Relaxed structures from a DFT study of these cases:
- a single Rh adatom on bare monoclinic HfO2(-111)
- a 2-atom Rh cluster on bare monoclinic HfO2(-111)
- a 3-atom Rh cluster on bare monoclinic HfO2(-111)
- a 4-atom Rh cluster on bare monoclinic HfO2(-111)
- a 5-atom Rh cluster on bare monoclinic HfO2(-111)
- a 6-atom Rh cluster on bare monoclinic HfO2(-111)

They can include metastable forms and reference structures, such as a clean host or a free molecule. Learned potentials proposed many of the starting structures, and made any amorphous part.

A slab (Hf36O72Rh4, net moment 2 μB), relaxed in rev-vdW-DF2 with the first 36 atoms held:
112
Lattice="11.8704 0 0 -4.9449 11.0328 0 0 0 27.3" pbc="T T F"
O 7.924 3.174 2
O 2.319 6.852 2
O -3.286 10.529 2
O 10.59 0.416 2.448
O 4.985 4.093 2.448
O -0.62 7.771 2.448
O 4.385 0.5 2.553
O -1.22 4.177 2.553
O 5.045 7.855 2.553
O 8.164 0.628 2.949
Hf 9.442 2.306 2.904
O 2.559 4.306 2.949
Hf 3.837 5.984 2.904
O -3.046 7.983 2.949
Hf -1.768 9.662 2.904
O 1.771 1.988 3.136
O 8.036 5.665 3.136
O 2.431 9.343 3.136
Hf 3.79 2.556 3.16
Hf -1.815 6.234 3.16
Hf 4.451 9.911 3.16
Hf 6.25 0.095 3.445
Hf 0.579 0.316 3.425
Hf 0.645 3.772 3.445
Hf 6.844 3.994 3.425
Hf 6.91 7.45 3.445
Hf 1.239 7.671 3.425
O 5.826 2.098 3.943
O 0.221 5.776 3.943
O 6.486 9.454 3.943
O -0.571 2.208 4.154
O 5.695 5.886 4.154
O 0.09 9.564 4.154
O 8.513 3.06 4.492
O 2.908 6.738 4.492
O -2.697 10.416 4.492
O -1.869 6.579 5.147
O 4.386 10.272 5.13
O 3.734 2.893 5.15
O 6.643 0.194 5.511
O 1.039 3.86 5.513
O 7.297 7.506 5.509
O 0.222 0.281 5.742
O 6.501 3.945 5.747
O 0.888 7.617 5.753
Hf 5.487 2.019 6.048
Hf -0.121 5.705 6.048
Hf 6.138 9.385 6.065
O 4.212 0.434 6.214
O -1.399 4.108 6.192
O 4.872 7.766 6.209
Hf -0.284 2.246 6.308
Hf 5.979 5.92 6.295
Hf 0.386 9.612 6.302
Hf 8.536 3.54 6.507
Hf 2.925 7.212 6.51
Hf -2.687 10.874 6.511
O 4.025 5.344 6.58
O -1.541 9.023 6.607
O 9.652 1.688 6.652
Hf 8.388 0.061 6.782
Hf 2.769 3.755 6.772
Hf -2.836 7.452 6.77
O 1.761 1.836 7.089
O 8.025 5.522 7.106
O 2.409 9.195 7.08
O -3.965 9.271 7.227
O 7.218 1.936 7.327
O 1.604 5.583 7.326
O 5.087 10.161 7.631
O 4.534 2.896 7.692
O -1.079 6.534 7.695
O -0.215 2.843 8.34
O 5.962 6.293 8.35
O 0.412 10.109 8.331
O 3.226 7.228 8.635
O -2.325 10.941 8.647
O 8.837 3.62 8.661
O 8.052 0.028 8.922
O 2.431 3.664 8.892
O -3.154 7.39 8.877
O 0.121 0.171 9.145
Hf 1.449 1.713 9.321
Hf 7.601 2.04 9.378
Hf 7.699 5.485 9.361
Hf 1.995 5.666 9.382
Hf 2.06 9.157 9.399
Hf -3.603 9.405 9.409
O 6.285 8.781 9.576
Hf 4.472 3.237 9.671
Hf -1.121 6.906 9.673
O 0.892 7.459 9.657
Hf 5.127 10.646 9.702
O 6.503 3.848 9.773
O 5.704 1.507 9.906
Hf -1.224 3.492 9.909
Hf 4.982 7.158 9.882
Hf -0.532 10.841 9.949
O 0.127 5.123 10.023
O 9.456 1.706 10.296
O 3.866 5.297 10.306
O -1.596 8.917 10.282
O 3.275 1.708 10.393
O -2.337 5.366 10.387
O 3.899 8.973 10.405
O 1.02 9.979 10.847
O 0.278 2.431 10.918
O 6.668 6.45 10.897
Rh 7.094 8.386 11.684
Rh -3.055 10.112 11.861
Rh 0.224 0.754 12.085
Rh 5.538 10.099 12.267

A slab (Hf36O72Rh4, net moment 2 μB), relaxed in PBEsol with the first 36 atoms held:
112
Lattice="11.8704 0 0 -4.9449 11.0328 0 0 0 27.3" pbc="T T F"
O 7.924 3.174 2
O 2.319 6.852 2
O -3.286 10.529 2
O 10.59 0.416 2.448
O 4.985 4.093 2.448
O -0.62 7.771 2.448
O 4.385 0.5 2.553
O -1.22 4.177 2.553
O 5.045 7.855 2.553
O 8.164 0.628 2.949
Hf 9.442 2.306 2.904
O 2.559 4.306 2.949
Hf 3.837 5.984 2.904
O -3.046 7.983 2.949
Hf -1.768 9.662 2.904
O 1.771 1.988 3.136
O 8.036 5.665 3.136
O 2.431 9.343 3.136
Hf 3.79 2.556 3.16
Hf -1.815 6.234 3.16
Hf 4.451 9.911 3.16
Hf 6.25 0.095 3.445
Hf 0.579 0.316 3.425
Hf 0.645 3.772 3.445
Hf 6.844 3.994 3.425
Hf 6.91 7.45 3.445
Hf 1.239 7.671 3.425
O 5.826 2.098 3.943
O 0.221 5.776 3.943
O 6.486 9.454 3.943
O -0.571 2.208 4.154
O 5.695 5.886 4.154
O 0.09 9.564 4.154
O 8.513 3.06 4.492
O 2.908 6.738 4.492
O -2.697 10.416 4.492
O 3.728 2.901 5.12
O -1.865 6.564 5.132
O 4.396 10.253 5.134
O 6.631 0.153 5.498
O 1.029 3.866 5.495
O 7.299 7.536 5.493
O 0.228 0.261 5.733
O 6.49 3.952 5.724
O 0.902 7.625 5.728
Hf 5.482 2.023 6.038
Hf -0.117 5.693 6.025
Hf 6.141 9.375 6.023
O 4.218 0.418 6.219
O -1.387 4.107 6.21
O 4.867 7.785 6.166
Hf -0.278 2.25 6.287
Hf 5.979 5.921 6.273
Hf 0.378 9.594 6.277
Hf 8.529 3.513 6.489
Hf 2.935 7.225 6.497
O -1.582 9.03 6.545
Hf -2.682 10.896 6.492
O 9.662 1.666 6.582
O 4.045 5.366 6.607
Hf 2.771 3.755 6.743
Hf -2.83 7.446 6.729
Hf 8.373 0.094 6.753
O 1.749 1.843 7.046
O 8.04 5.508 7.035
O 2.421 9.203 7.091
O 7.244 1.918 7.204
O 1.621 5.611 7.283
O -3.998 9.264 7.281
O 4.446 2.864 7.596
O -1.062 6.596 7.635
O 5.182 10.214 7.651
O -0.263 2.717 8.306
O 6.07 6.519 8.267
O 0.343 9.934 8.314
O 8.863 3.579 8.629
O 3.243 7.259 8.626
O -2.413 10.904 8.602
O -3.159 7.352 8.825
O 8.055 0.03 8.852
O 2.417 3.682 8.856
O 6.368 3.866 9.175
Hf 7.77 5.436 9.246
Hf 2.012 5.704 9.328
Hf -3.613 9.338 9.328
Hf 1.367 1.785 9.358
Hf 7.613 2.04 9.372
Hf 2.078 9.177 9.365
O 5.61 1.41 9.478
Hf 4.405 3.213 9.608
Hf -1.101 6.923 9.599
Hf 5.146 10.532 9.616
O 0.226 0.077 9.654
O 0.108 5.177 9.821
Hf 5.071 7.106 9.848
O 0.925 7.507 9.753
Hf -0.63 10.796 9.835
Hf -1.199 3.505 9.916
O 6.39 8.766 9.941
O 9.678 1.527 10.197
O 3.859 5.301 10.213
O -1.745 8.965 10.237
O 3.253 1.626 10.323
O -2.29 5.421 10.295
O 3.938 9.012 10.321
O 0.349 2.631 10.797
O 6.538 6.02 10.793
O 1.03 10.164 10.813
Rh 6.572 3.899 11.298
Rh 6.115 1.401 11.539
Rh 8.495 2.261 11.821
Rh 6.742 2.732 13.437

A slab (Hf36O72Rh4, net moment 2 μB), relaxed in rev-vdW-DF2 with the first 36 atoms held:
112
Lattice="11.8704 0 0 -4.9449 11.0328 0 0 0 27.3" pbc="T T F"
O 7.924 3.174 2
O 2.319 6.852 2
O -3.286 10.529 2
O 10.59 0.416 2.448
O 4.985 4.093 2.448
O -0.62 7.771 2.448
O 4.385 0.5 2.553
O -1.22 4.177 2.553
O 5.045 7.855 2.553
O 8.164 0.628 2.949
Hf 9.442 2.306 2.904
O 2.559 4.306 2.949
Hf 3.837 5.984 2.904
O -3.046 7.983 2.949
Hf -1.768 9.662 2.904
O 1.771 1.988 3.136
O 8.036 5.665 3.136
O 2.431 9.343 3.136
Hf 3.79 2.556 3.16
Hf -1.815 6.234 3.16
Hf 4.451 9.911 3.16
Hf 6.25 0.095 3.445
Hf 0.579 0.316 3.425
Hf 0.645 3.772 3.445
Hf 6.844 3.994 3.425
Hf 6.91 7.45 3.445
Hf 1.239 7.671 3.425
O 5.826 2.098 3.943
O 0.221 5.776 3.943
O 6.486 9.454 3.943
O -0.571 2.208 4.154
O 5.695 5.886 4.154
O 0.09 9.564 4.154
O 8.513 3.06 4.492
O 2.908 6.738 4.492
O -2.697 10.416 4.492
O 3.726 2.904 5.134
O -1.869 6.565 5.145
O 4.392 10.258 5.149
O 6.637 0.158 5.512
O 1.033 3.868 5.509
O 7.304 7.538 5.507
O 6.487 3.949 5.747
O 0.897 7.622 5.748
O 0.223 0.26 5.754
Hf -0.116 5.697 6.047
Hf 6.141 9.379 6.044
Hf 5.484 2.026 6.06
O 4.216 0.417 6.235
O -1.391 4.107 6.233
O 4.865 7.784 6.182
Hf -0.279 2.251 6.313
Hf 5.98 5.923 6.298
Hf 0.378 9.595 6.301
Hf 8.526 3.508 6.514
Hf 2.932 7.22 6.518
Hf -2.684 10.891 6.513
O 9.659 1.661 6.608
O 4.045 5.359 6.631
O -1.582 9.025 6.565
Hf 8.368 0.085 6.785
Hf 2.77 3.746 6.771
Hf -2.832 7.439 6.756
O 1.75 1.84 7.073
O 8.039 5.505 7.066
O 2.421 9.2 7.114
O 7.234 1.913 7.256
O 1.614 5.605 7.321
O -4.006 9.261 7.318
O 4.449 2.848 7.64
O -1.059 6.588 7.678
O 5.182 10.203 7.694
O -0.267 2.712 8.349
O 6.059 6.514 8.309
O 0.34 9.932 8.354
O -2.402 10.901 8.636
O 8.862 3.578 8.673
O 3.245 7.256 8.661
O 8.048 0.023 8.902
O 2.418 3.677 8.9
O -3.159 7.35 8.866
O 6.363 3.866 9.238
Hf 7.763 5.44 9.3
Hf 1.368 1.785 9.415
Hf 7.615 2.034 9.439
Hf 2.01 5.699 9.379
Hf 2.075 9.171 9.423
Hf -3.614 9.336 9.379
O 5.614 1.406 9.571
O 0.225 0.077 9.705
Hf 4.404 3.208 9.665
Hf -1.106 6.92 9.658
Hf 5.143 10.528 9.672
O 0.921 7.499 9.811
O 0.104 5.167 9.87
Hf 5.066 7.106 9.912
Hf -0.631 10.79 9.897
Hf -1.205 3.5 9.976
O 6.39 8.762 9.997
O 9.672 1.521 10.242
O 3.853 5.298 10.288
O -1.754 8.962 10.312
O 3.245 1.62 10.4
O -2.3 5.42 10.371
O 3.931 9.005 10.399
O 0.35 2.627 10.866
O 6.551 6.041 10.859
O 1.024 10.13 10.879
Rh 6.57 3.899 11.392
Rh 6.134 1.392 11.676
Rh 8.528 2.276 11.924
Rh 6.773 2.755 13.566

A slab (Hf36O72Rh5, net moment 3 μB), relaxed in r2SCAN+rVV10 with the first 36 atoms held:
113
Lattice="11.8704 0 0 -4.9449 11.0328 0 0 0 27.3" pbc="T T F"
O 7.924 3.174 2
O 2.319 6.852 2
O -3.286 10.529 2
O 10.59 0.416 2.448
O 4.985 4.093 2.448
O -0.62 7.771 2.448
O 4.385 0.5 2.553
O -1.22 4.177 2.553
O 5.045 7.855 2.553
O 8.164 0.628 2.949
Hf 9.442 2.306 2.904
O 2.559 4.306 2.949
Hf 3.837 5.984 2.904
O -3.046 7.983 2.949
Hf -1.768 9.662 2.904
O 1.771 1.988 3.136
O 8.036 5.665 3.136
O 2.431 9.343 3.136
Hf 3.79 2.556 3.16
Hf -1.815 6.234 3.16
Hf 4.451 9.911 3.16
Hf 6.25 0.095 3.445
Hf 0.579 0.316 3.425
Hf 0.645 3.772 3.445
Hf 6.844 3.994 3.425
Hf 6.91 7.45 3.445
Hf 1.239 7.671 3.425
O 5.826 2.098 3.943
O 0.221 5.776 3.943
O 6.486 9.454 3.943
O -0.571 2.208 4.154
O 5.695 5.886 4.154
O 0.09 9.564 4.154
O 8.513 3.06 4.492
O 2.908 6.738 4.492
O -2.697 10.416 4.492
O 3.731 2.901 5.121
O -1.869 6.555 5.132
O 4.397 10.252 5.132
O 6.634 0.158 5.502
O 1.03 3.862 5.5
O 7.299 7.537 5.493
O 0.228 0.265 5.739
O 6.486 3.952 5.724
O 0.894 7.622 5.727
Hf 5.487 2.029 6.045
Hf -0.113 5.697 6.031
Hf 6.146 9.378 6.025
O 4.225 0.419 6.226
O -1.378 4.107 6.239
O 4.871 7.786 6.176
Hf -0.278 2.246 6.312
Hf 5.973 5.917 6.272
Hf 0.376 9.589 6.279
Hf 8.536 3.524 6.489
Hf 2.937 7.226 6.495
O -1.584 9.029 6.538
Hf -2.675 10.896 6.486
O 9.658 1.67 6.591
O 4.044 5.359 6.6
Hf 8.371 0.092 6.745
Hf 2.772 3.753 6.741
Hf -2.833 7.445 6.723
O 1.772 1.837 7.041
O 8.029 5.51 7.029
O 2.417 9.194 7.073
O 7.248 1.938 7.214
O 1.62 5.611 7.284
O -3.997 9.273 7.282
O 4.451 2.862 7.609
O -1.061 6.611 7.635
O 5.187 10.212 7.643
O -0.236 2.652 8.339
O 6.045 6.48 8.28
O 0.33 9.912 8.322
O 3.226 7.25 8.624
O -2.409 10.917 8.607
O 8.88 3.637 8.654
O -3.16 7.355 8.812
O 3.082 11.026 8.819
O 2.421 3.677 8.857
Hf 1.392 1.75 9.346
O 6.348 3.846 9.257
Hf 7.723 5.455 9.26
Hf 2.004 5.696 9.331
Hf -3.612 9.335 9.332
Hf 7.651 2.029 9.362
Hf 2.083 9.173 9.365
O 5.608 1.419 9.511
Hf 4.411 3.209 9.617
Hf -1.095 6.961 9.599
Hf 5.152 10.506 9.608
O 0.242 0.067 9.698
O 0.071 5.17 9.749
O 0.924 7.498 9.782
Hf -0.611 10.812 9.845
Hf -1.224 3.545 9.933
Hf 5.057 7.102 9.871
O 6.392 8.749 9.905
O 9.667 1.454 10.079
O 3.849 5.298 10.229
O -1.743 8.969 10.244
O 3.256 1.623 10.342
O 3.932 8.994 10.333
O -2.324 5.529 10.401
O 6.55 6.087 10.81
O 1.038 10.161 10.818
O 0.447 2.627 10.866
Rh 6.878 3.926 11.37
Rh 6.444 1.357 11.462
Rh 8.804 2.326 11.834
Rh -0.748 3.178 12.446
Rh 9.154 4.675 12.495

A slab (Hf36O72Rh5, net moment 3 μB), relaxed in r2SCAN+rVV10 with the first 36 atoms held:
113
Lattice="11.8704 0 0 -4.9449 11.0328 0 0 0 27.3" pbc="T T F"
O 7.924 3.174 2
O 2.319 6.852 2
O -3.286 10.529 2
O 10.59 0.416 2.448
O 4.985 4.093 2.448
O -0.62 7.771 2.448
O 4.385 0.5 2.553
O -1.22 4.177 2.553
O 5.045 7.855 2.553
O 8.164 0.628 2.949
Hf 9.442 2.306 2.904
O 2.559 4.306 2.949
Hf 3.837 5.984 2.904
O -3.046 7.983 2.949
Hf -1.768 9.662 2.904
O 1.771 1.988 3.136
O 8.036 5.665 3.136
O 2.431 9.343 3.136
Hf 3.79 2.556 3.16
Hf -1.815 6.234 3.16
Hf 4.451 9.911 3.16
Hf 6.25 0.095 3.445
Hf 0.579 0.316 3.425
Hf 0.645 3.772 3.445
Hf 6.844 3.994 3.425
Hf 6.91 7.45 3.445
Hf 1.239 7.671 3.425
O 5.826 2.098 3.943
O 0.221 5.776 3.943
O 6.486 9.454 3.943
O -0.571 2.208 4.154
O 5.695 5.886 4.154
O 0.09 9.564 4.154
O 8.513 3.06 4.492
O 2.908 6.738 4.492
O -2.697 10.416 4.492
O 3.734 2.878 5.131
O -1.87 6.584 5.133
O 4.395 10.255 5.121
O 6.633 0.185 5.497
O 1.033 3.853 5.496
O 7.297 7.523 5.504
O 0.228 0.273 5.73
O 6.499 3.946 5.728
O 0.886 7.619 5.736
Hf 5.486 2.019 6.032
Hf -0.122 5.702 6.021
Hf 6.157 9.384 6.046
O 4.218 0.431 6.227
O -1.393 4.107 6.182
O 4.887 7.777 6.215
Hf -0.291 2.239 6.277
Hf 5.981 5.915 6.277
Hf 0.378 9.6 6.295
Hf 8.539 3.553 6.493
O 4.027 5.346 6.541
Hf 2.936 7.218 6.486
Hf -2.675 10.876 6.511
O 9.645 1.683 6.597
O -1.556 9.028 6.595
Hf 8.375 0.076 6.729
Hf 2.773 3.762 6.722
Hf -2.844 7.453 6.76
O 2.429 9.191 7.033
O 1.765 1.83 7.056
O 8.027 5.527 7.069
O -3.967 9.293 7.25
O 7.22 1.931 7.278
O 1.611 5.593 7.272
O 4.538 2.915 7.64
O -1.091 6.532 7.636
O 5.12 10.223 7.606
O -0.217 2.798 8.282
O 5.953 6.276 8.31
O 0.416 10.039 8.305
O 8.821 3.572 8.614
O 3.218 7.228 8.6
O -2.354 10.993 8.696
O 8.017 0.003 8.839
O 2.442 3.679 8.81
O -3.182 7.37 8.855
O 0.098 0.191 9.316
Hf 1.46 1.794 9.29
Hf 7.593 2.014 9.324
Hf 2.005 5.662 9.32
Hf 2.054 9.111 9.33
Hf 7.677 5.504 9.368
Hf -3.561 9.388 9.429
Hf 4.512 3.295 9.604
Hf -1.099 6.827 9.595
O 6.285 8.781 9.558
Hf 5.047 10.571 9.6
O 6.522 3.818 9.741
O 0.912 7.415 9.658
O 5.674 1.496 9.813
Hf -1.24 3.459 9.843
O 0.125 5.075 9.872
Hf 5.015 7.135 9.855
O -1.459 8.824 10.031
Hf -0.484 10.828 9.97
O 9.438 1.627 10.219
O 3.869 5.288 10.239
O -2.332 5.32 10.328
O 3.913 8.993 10.327
O 3.273 1.912 10.44
O 0.23 2.472 10.822
O 6.627 6.42 10.806
O 1.061 9.959 10.799
Rh 0.168 0.41 11.469
Rh 6.9 8.969 11.597
Rh -2.46 9.195 11.851
Rh 2.63 0.627 11.957
Rh -3.884 10.367 13.471

A slab (Hf36O72Rh5, net moment 5 μB), relaxed in r2SCAN+rVV10 with the first 36 atoms held:
113
Lattice="11.8704 0 0 -4.9449 11.0328 0 0 0 27.3" pbc="T T F"
O 7.924 3.174 2
O 2.319 6.852 2
O -3.286 10.529 2
O 10.59 0.416 2.448
O 4.985 4.093 2.448
O -0.62 7.771 2.448
O 4.385 0.5 2.553
O -1.22 4.177 2.553
O 5.045 7.855 2.553
O 8.164 0.628 2.949
Hf 9.442 2.306 2.904
O 2.559 4.306 2.949
Hf 3.837 5.984 2.904
O -3.046 7.983 2.949
Hf -1.768 9.662 2.904
O 1.771 1.988 3.136
O 8.036 5.665 3.136
O 2.431 9.343 3.136
Hf 3.79 2.556 3.16
Hf -1.815 6.234 3.16
Hf 4.451 9.911 3.16
Hf 6.25 0.095 3.445
Hf 0.579 0.316 3.425
Hf 0.645 3.772 3.445
Hf 6.844 3.994 3.425
Hf 6.91 7.45 3.445
Hf 1.239 7.671 3.425
O 5.826 2.098 3.943
O 0.221 5.776 3.943
O 6.486 9.454 3.943
O -0.571 2.208 4.154
O 5.695 5.886 4.154
O 0.09 9.564 4.154
O 8.513 3.06 4.492
O 2.908 6.738 4.492
O -2.697 10.416 4.492
O 3.729 2.921 5.115
O -1.863 6.576 5.135
O 4.405 10.268 5.129
O 6.637 0.158 5.497
O 1.035 3.868 5.498
O 7.304 7.537 5.498
O 0.231 0.271 5.738
O 6.494 3.958 5.723
O 0.896 7.625 5.734
Hf 5.487 2.033 6.045
Hf -0.115 5.698 6.034
Hf 6.15 9.379 6.02
O 4.219 0.417 6.18
O -1.392 4.116 6.191
O 4.868 7.789 6.152
Hf -0.279 2.261 6.287
Hf 5.981 5.918 6.285
Hf 0.371 9.598 6.271
Hf 8.53 3.533 6.5
Hf 2.938 7.229 6.483
Hf -2.669 10.906 6.489
O 9.674 1.677 6.612
O 4.05 5.367 6.636
O -1.578 9.03 6.567
Hf 8.371 0.107 6.74
Hf -2.835 7.439 6.738
Hf 2.783 3.747 6.752
O 1.748 1.851 7.061
O 8.04 5.521 7.057
O 2.423 9.211 7.067
O 7.255 1.924 7.21
O 1.618 5.611 7.295
O -3.99 9.28 7.282
O 4.418 2.802 7.583
O 5.172 10.195 7.636
O -1.073 6.577 7.656
O -0.214 2.817 8.298
O 6.068 6.557 8.267
O 0.366 9.99 8.307
O 8.898 3.608 8.643
O 3.223 7.298 8.602
O -2.36 10.93 8.6
O 8.052 0.047 8.834
O -3.166 7.367 8.845
O 2.483 3.719 8.906
O 6.4 3.867 9.01
Hf 7.701 5.427 9.296
Hf 2.002 5.737 9.338
Hf 2.094 9.182 9.311
Hf -3.591 9.367 9.32
Hf 1.389 1.822 9.352
Hf 7.619 2.082 9.37
O 5.632 1.459 9.54
O 0.246 0.12 9.586
Hf 4.505 3.287 9.623
Hf -1.128 6.944 9.617
Hf 5.163 10.549 9.585
O 0.903 7.539 9.705
Hf 5.044 7.211 9.818
Hf -0.599 10.823 9.848
Hf -1.171 3.553 9.909
O 0.108 5.213 9.866
O 6.409 8.826 9.937
O 9.739 1.557 10.032
O -1.724 8.989 10.243
O -2.323 5.432 10.341
O 3.841 5.454 10.285
O 3.938 9.037 10.306
O 3.217 1.578 10.419
O 0.357 2.641 10.802
O 6.488 6.151 10.799
O 1.064 10.128 10.817
Rh 6.464 1.106 11.603
Rh 5.623 4.448 11.807
Rh 9.051 1.415 11.93
Rh 7.622 3.323 11.903
Rh 4.375 2.363 12.119

A slab (Hf36O72Rh5, net moment 5 μB), relaxed in r2SCAN+rVV10 with the first 36 atoms held:
113
Lattice="11.8704 0 0 -4.9449 11.0328 0 0 0 27.3" pbc="T T F"
O 7.924 3.174 2
O 2.319 6.852 2
O -3.286 10.529 2
O 10.59 0.416 2.448
O 4.985 4.093 2.448
O -0.62 7.771 2.448
O 4.385 0.5 2.553
O -1.22 4.177 2.553
O 5.045 7.855 2.553
O 8.164 0.628 2.949
Hf 9.442 2.306 2.904
O 2.559 4.306 2.949
Hf 3.837 5.984 2.904
O -3.046 7.983 2.949
Hf -1.768 9.662 2.904
O 1.771 1.988 3.136
O 8.036 5.665 3.136
O 2.431 9.343 3.136
Hf 3.79 2.556 3.16
Hf -1.815 6.234 3.16
Hf 4.451 9.911 3.16
Hf 6.25 0.095 3.445
Hf 0.579 0.316 3.425
Hf 0.645 3.772 3.445
Hf 6.844 3.994 3.425
Hf 6.91 7.45 3.445
Hf 1.239 7.671 3.425
O 5.826 2.098 3.943
O 0.221 5.776 3.943
O 6.486 9.454 3.943
O -0.571 2.208 4.154
O 5.695 5.886 4.154
O 0.09 9.564 4.154
O 8.513 3.06 4.492
O 2.908 6.738 4.492
O -2.697 10.416 4.492
O 3.733 2.906 5.128
O -1.861 6.577 5.132
O 4.396 10.254 5.124
O 6.636 0.162 5.499
O 1.039 3.869 5.5
O 7.301 7.537 5.495
O 0.23 0.27 5.743
O 6.486 3.951 5.731
O 0.888 7.618 5.726
Hf 5.495 2.025 6.046
Hf -0.116 5.699 6.033
Hf 6.141 9.383 6.031
O 4.221 0.423 6.208
O -1.397 4.118 6.176
O 4.87 7.774 6.164
Hf -0.282 2.263 6.293
Hf 5.974 5.923 6.277
Hf 0.374 9.596 6.273
Hf 8.528 3.529 6.489
Hf 2.937 7.223 6.49
Hf -2.673 10.896 6.491
O 9.667 1.682 6.593
O 4.041 5.358 6.618
O -1.574 9.027 6.565
Hf 8.387 0.092 6.746
Hf -2.835 7.443 6.725
Hf 2.772 3.75 6.751
O 8.022 5.526 7.033
O 1.766 1.834 7.059
O 2.398 9.187 7.06
O 7.245 1.926 7.235
O 1.623 5.621 7.296
O -3.99 9.274 7.28
O 4.463 2.85 7.624
O 5.151 10.168 7.625
O -1.076 6.572 7.653
O -0.159 2.872 8.271
O 6.043 6.472 8.293
O 0.353 9.998 8.319
O 8.862 3.678 8.616
O 3.249 7.3 8.639
O -2.382 10.921 8.612
O -3.174 7.363 8.823
O 3.083 11 8.806
O 2.436 3.699 8.872
Hf 1.382 1.792 9.33
O 6.416 3.825 9.288
Hf 7.741 5.45 9.265
Hf 2.008 5.713 9.337
Hf 2.076 9.171 9.317
Hf -3.608 9.347 9.326
Hf 7.685 2.015 9.387
O 0.25 0.085 9.596
Hf 4.428 3.208 9.624
Hf -1.113 6.959 9.613
Hf 5.153 10.554 9.636
O 5.625 1.454 9.679
O 9.791 1.567 9.66
O 0.903 7.521 9.689
Hf -1.236 3.579 9.858
O 0.123 5.194 9.894
Hf 5.063 7.118 9.88
O 6.373 8.769 9.91
Hf -0.597 10.852 9.855
O 3.855 5.322 10.244
O -1.738 8.974 10.239
O 3.216 1.658 10.337
O -2.308 5.466 10.321
O 3.859 8.971 10.478
O 0.252 2.532 10.832
O 6.531 6.091 10.83
O 1.035 10.117 10.826
Rh 6.976 0.969 11.519
Rh 6.45 4.028 11.499
Rh 10.398 1.466 11.791
Rh 8.489 2.878 12.029
Rh 3.921 10.526 12.034

A slab (Hf36O72Rh5, net moment 5 μB), relaxed in r2SCAN+rVV10 with the first 36 atoms held:
113
Lattice="11.8704 0 0 -4.9449 11.0328 0 0 0 27.3" pbc="T T F"
O 7.924 3.174 2
O 2.319 6.852 2
O -3.286 10.529 2
O 10.59 0.416 2.448
O 4.985 4.093 2.448
O -0.62 7.771 2.448
O 4.385 0.5 2.553
O -1.22 4.177 2.553
O 5.045 7.855 2.553
O 8.164 0.628 2.949
Hf 9.442 2.306 2.904
O 2.559 4.306 2.949
Hf 3.837 5.984 2.904
O -3.046 7.983 2.949
Hf -1.768 9.662 2.904
O 1.771 1.988 3.136
O 8.036 5.665 3.136
O 2.431 9.343 3.136
Hf 3.79 2.556 3.16
Hf -1.815 6.234 3.16
Hf 4.451 9.911 3.16
Hf 6.25 0.095 3.445
Hf 0.579 0.316 3.425
Hf 0.645 3.772 3.445
Hf 6.844 3.994 3.425
Hf 6.91 7.45 3.445
Hf 1.239 7.671 3.425
O 5.826 2.098 3.943
O 0.221 5.776 3.943
O 6.486 9.454 3.943
O -0.571 2.208 4.154
O 5.695 5.886 4.154
O 0.09 9.564 4.154
O 8.513 3.06 4.492
O 2.908 6.738 4.492
O -2.697 10.416 4.492
O 3.734 2.881 5.136
O -1.861 6.58 5.135
O 4.379 10.25 5.111
O 6.627 0.187 5.492
O 1.039 3.857 5.503
O 7.294 7.503 5.499
O 0.229 0.278 5.727
O 6.502 3.946 5.732
O 0.892 7.616 5.736
Hf 5.483 2.02 6.031
Hf -0.117 5.707 6.034
Hf 6.145 9.385 6.051
O 4.223 0.429 6.244
O -1.389 4.114 6.171
O 4.886 7.774 6.237
Hf -0.286 2.239 6.273
Hf 5.979 5.914 6.281
Hf 0.385 9.599 6.284
Hf 8.549 3.542 6.475
O 4.02 5.351 6.543
Hf 2.935 7.221 6.499
Hf -2.677 10.86 6.505
O 9.644 1.7 6.587
O -1.54 9.018 6.569
Hf 8.375 0.078 6.727
Hf 2.773 3.765 6.738
Hf -2.834 7.459 6.747
O 2.412 9.198 7.048
O 1.779 1.82 7.059
O 8.047 5.521 7.061
O -3.956 9.274 7.2
O 7.223 1.929 7.28
O 1.62 5.605 7.297
O 4.54 2.921 7.644
O 5.111 10.281 7.554
O -1.078 6.545 7.663
O -0.211 2.81 8.272
O 5.963 6.192 8.323
O 0.388 10.037 8.317
O 8.834 3.591 8.61
O 3.244 7.261 8.639
O -2.395 10.88 8.664
O 2.435 3.669 8.835
O -3.167 7.37 8.845
O 3.076 11.024 8.857
O 0.112 0.158 9.273
Hf 1.482 1.737 9.261
Hf 7.594 2.013 9.321
Hf 7.729 5.417 9.269
Hf 2.019 5.669 9.346
O 6.197 8.756 9.283
Hf 2.033 9.147 9.372
Hf -3.717 9.336 9.416
Hf 4.488 3.241 9.613
Hf -1.113 6.873 9.631
Hf 5.082 10.617 9.594
O 6.526 3.796 9.735
O 0.897 7.442 9.651
O 5.692 1.473 9.806
Hf 5.053 7.17 9.847
Hf -1.188 3.449 9.853
O 0.139 5.101 9.934
Hf -0.555 10.831 9.906
O 9.455 1.656 10.194
O 3.875 5.27 10.241
O 3.289 1.716 10.304
O -2.316 5.33 10.315
O -1.568 8.883 10.251
O 3.897 8.999 10.446
O 0.276 2.382 10.796
O 6.684 6.326 10.798
O 1.004 9.986 10.805
Rh 0.199 0.322 11.62
Rh -2.863 9.566 11.833
Rh 7.13 7.931 11.969
Rh 5.309 9.546 12.046
Rh 7.225 9.873 13.569
